Relaxed structures: Pm-3m HoHg(110) on Im-3m Cr(110)

2 cells of HoHg(110) on 3 of Cr(110), with [1-10] along [1-11]; the film is strained by −1.3% and −1.3% in the plane and +1.2% along its normal. The learned potential PET-MAD placed the film on the substrate, for up to three pairs of terminations. DFT then relaxed up to 6 Å on each side of the interface, with the rest of the substrate held and the rest of the film rigid, and the same atoms of each slab alone.

The interface (36 Cr, 10 Hg and 10 Ho atoms), relaxed in r2SCAN+rVV10:
56
Lattice="2.9508 4.173 0 -5.9016 4.173 0 0 0 38.4" pbc="T T F"
Cr -2.951 2.086 7.356
Cr 0 2.087 7.356
Cr -4.426 4.173 7.356
Cr -1.475 4.173 7.356
Cr 1.475 4.173 7.356
Cr -2.951 6.26 7.356
Cr 0 0 9.442
Cr -1.475 2.087 9.442
Cr 1.475 2.087 9.442
Cr -2.951 4.173 9.442
Cr 0 4.173 9.442
Cr -1.475 6.26 9.442
Cr -2.951 2.086 11.528
Cr 0 2.087 11.528
Cr -4.426 4.173 11.528
Cr -1.475 4.173 11.528
Cr 1.475 4.173 11.528
Cr -2.951 6.26 11.528
Cr 0.001 0.002 13.614
Cr -1.474 2.09 13.621
Cr 1.477 2.088 13.615
Cr -2.947 4.17 13.615
Cr 0 4.18 13.616
Cr -1.474 6.26 13.622
Cr -2.947 2.093 15.723
Cr 0.011 2.112 15.703
Cr -4.411 4.175 15.698
Cr -1.472 4.177 15.727
Cr 1.467 4.177 15.698
Cr -2.955 6.24 15.702
Cr -5.896 4.172 17.614
Cr -1.414 2.078 17.834
Cr -2.97 4.131 17.834
Cr 0.024 4.237 17.826
Cr -1.52 6.28 17.838
Cr -4.424 6.261 17.912
Ho 0.044 0.106 20.299
Ho -2.908 2.197 20.322
Hg -2.909 5.392 20.328
Hg 0.048 3.144 20.356
Ho 1.542 2.245 22.898
Ho -1.413 4.336 22.904
Hg -1.402 1.213 22.997
Hg -4.358 3.292 23.005
Ho 0.067 0.159 25.551
Ho -2.884 2.245 25.551
Hg 0.067 3.289 25.551
Hg -2.884 5.375 25.551
Ho 1.54 2.239 28.191
Ho -1.411 4.325 28.191
Hg -1.416 1.204 28.26
Hg -4.367 3.29 28.26
Ho 0.053 0.161 30.895
Ho -2.898 2.247 30.895
Hg 0.054 3.289 30.887
Hg -2.897 5.376 30.887

The strained slab of Pm-3m HoHg(110) alone (10 Hg and 10 Ho atoms), relaxed in r2SCAN+rVV10:
20
Lattice="2.9508 4.173 0 -5.9016 4.173 0 0 0 24" pbc="T T F"
Ho 0.077 0.205 6.786
Ho -2.874 2.292 6.786
Hg 0.077 3.335 6.874
Hg -2.874 5.421 6.874
Hg -1.398 1.248 9.343
Hg -4.349 3.335 9.343
Ho 1.553 2.292 9.396
Ho -1.398 4.378 9.396
Ho 0.079 0.204 12.001
Ho -2.872 2.291 12.001
Hg 0.079 3.334 12.001
Hg -2.872 5.421 12.001
Ho 1.552 2.285 14.641
Ho -1.399 4.371 14.641
Hg -1.404 1.249 14.71
Hg -4.355 3.336 14.71
Ho 0.065 0.206 17.345
Ho -2.886 2.293 17.345
Hg 0.066 3.335 17.336
Hg -2.884 5.421 17.336
